Relaxed structures from a DFT study of the aqueous equilibrium [MoO4]²⁻ + C6H6O ⇌ [MoO3(C6H5O)(OH)]²⁻; ligand, in any protonation state: phenolate

They can include metastable forms and fragments. Learned potentials proposed many of the starting structures.

A dissolved species (6 C, 6 H, 1 Mo and 5 O atoms, charge -2, singlet), relaxed in B3LYP-D4 in a continuum of water:
18
pbc="F F F"
Mo -0.106 2.085 1.773
O -0.417 1.278 -0.156
C -0.219 0.05 -0.627
C -0.54 -0.223 -1.98
C -0.35 -1.493 -2.524
C 0.166 -2.537 -1.742
C 0.488 -2.281 -0.405
C 0.302 -1.012 0.152
H -0.942 0.589 -2.592
H -0.607 -1.671 -3.572
H 0.314 -3.531 -2.17
H 0.892 -3.082 0.221
H 0.561 -0.837 1.197
O -1.214 0.882 2.425
O 0.084 2.859 3.631
O -0.699 3.589 1.078
O 1.609 1.707 1.628
H 0.676 3.626 3.662

A dissolved species (6 C, 6 H, 1 Mo and 5 O atoms, charge -2, singlet), relaxed in B3LYP-D4 in a continuum of water:
18
pbc="F F F"
Mo 1.765 -2.131 -0.008
O 0.644 -0.682 1.038
C -0.179 0.271 0.609
C -0.492 0.479 -0.757
C -1.369 1.499 -1.14
C -1.957 2.341 -0.19
C -1.653 2.145 1.165
C -0.782 1.132 1.56
H -0.046 -0.166 -1.515
H -1.593 1.636 -2.202
H -2.64 3.136 -0.497
H -2.102 2.792 1.925
H -0.547 0.981 2.618
O 2.919 -3.583 -0.817
O 2.313 -2.635 1.586
O 0.276 -2.766 -0.701
O 2.576 -0.84 -0.891
H 2.867 -3.61 -1.785

A dissolved species with 12 outer waters (6 C, 30 H, 1 Mo and 17 O atoms, charge -2, singlet), relaxed in B3LYP-D4 in a continuum of water:
54
pbc="F F F"
Mo 0.026 0.465 0.045
O -0.055 -0.408 -1.847
C 0.367 -1.613 -2.25
C 0.764 -1.783 -3.595
C 1.224 -3.02 -4.05
C 1.297 -4.117 -3.182
C 0.901 -3.957 -1.849
C 0.44 -2.723 -1.381
H 0.713 -0.924 -4.268
H 1.53 -3.127 -5.094
H 1.658 -5.084 -3.54
H 0.95 -4.804 -1.159
H 0.131 -2.612 -0.341
O -1.312 -0.548 0.585
O 0.103 1.318 1.865
O -0.299 1.979 -0.769
O 1.692 -0.138 0.171
H 0.705 2.098 1.92
O -2.316 2.158 2.743
H -2.821 1.315 2.714
H -1.402 1.869 2.482
O -0.326 5.367 1.196
H -0.686 5.879 1.936
H -1.068 4.772 0.909
O 3.377 -0.332 -1.935
H 2.789 -0.275 -1.138
H 2.992 -1.052 -2.46
O 2.128 -2.142 1.953
H 3.078 -2.163 2.137
H 2.017 -1.445 1.256
O 0.656 -0.55 3.743
H 0.452 0.17 3.089
H 1.191 -1.188 3.221
O 1.651 3.614 1.938
H 0.959 4.288 1.716
H 1.944 3.841 2.833
O -1.845 0.76 -3.525
H -2.129 0.038 -4.104
H -1.178 0.344 -2.923
O -3.288 -0.475 2.496
H -2.635 -0.54 1.762
H -2.811 -0.874 3.262
O -2.239 3.601 0.369
H -1.619 3.016 -0.124
H -2.41 3.101 1.203
O -1.73 -1.557 4.538
H -0.841 -1.2 4.269
H -1.902 -1.172 5.41
O 2.465 1.938 -3.26
H 3.114 2.145 -3.948
H 2.823 1.132 -2.817
O -3.145 -1.719 -1.121
H -2.488 -1.295 -0.522
H -3.594 -2.368 -0.56

A dissolved species with 12 outer waters (6 C, 30 H, 1 Mo and 17 O atoms, charge -2, singlet), relaxed in B3LYP-D4 in a continuum of water:
54
pbc="F F F"
Mo -1.049 0.602 0.234
O -1.435 -0.476 -1.549
C -0.733 -1.508 -2.03
C -0.605 -1.661 -3.429
C 0.144 -2.71 -3.967
C 0.783 -3.633 -3.13
C 0.651 -3.496 -1.743
C -0.097 -2.452 -1.193
H -1.097 -0.934 -4.081
H 0.234 -2.803 -5.053
H 1.373 -4.45 -3.553
H 1.139 -4.211 -1.075
H -0.187 -2.355 -0.111
O -1.832 -0.674 1.155
O -0.604 1.598 1.883
O -2.044 1.88 -0.474
O 0.656 0.481 -0.221
H 0.051 2.308 1.68
O -3.896 -2.303 0.24
H -3.17 -1.773 0.636
H -4.081 -1.824 -0.598
O 3.787 -1.734 -1.193
H 3.219 -1.113 -1.715
H 3.369 -2.6 -1.318
O -0.301 -2.068 3.042
H -0.853 -1.681 2.328
H 0.085 -1.27 3.469
O -1.323 4.497 0.194
H -1.591 3.593 -0.093
H -1.362 5.034 -0.611
O 3.23 0.933 3.2
H 3.977 0.582 3.708
H 3.126 0.329 2.415
O -4.739 1.706 -0.766
H -3.766 1.835 -0.629
H -5.011 2.44 -1.337
O 2.142 0.079 -2.455
H 1.553 -0.419 -3.046
H 1.575 0.277 -1.667
O 2.628 -0.741 1.182
H 1.865 -0.315 0.718
H 3.165 -1.111 0.448
O 0.566 0.414 4.032
H 0.112 0.856 3.269
H 1.519 0.563 3.856
O -4.089 -0.697 -2.083
H -3.111 -0.591 -1.973
H -4.449 0.131 -1.696
O 2.545 3.618 3.507
H 2.804 2.673 3.401
H 1.955 3.625 4.276
O 1.184 3.57 1.08
H 1.565 3.825 1.948
H 0.419 4.151 0.886
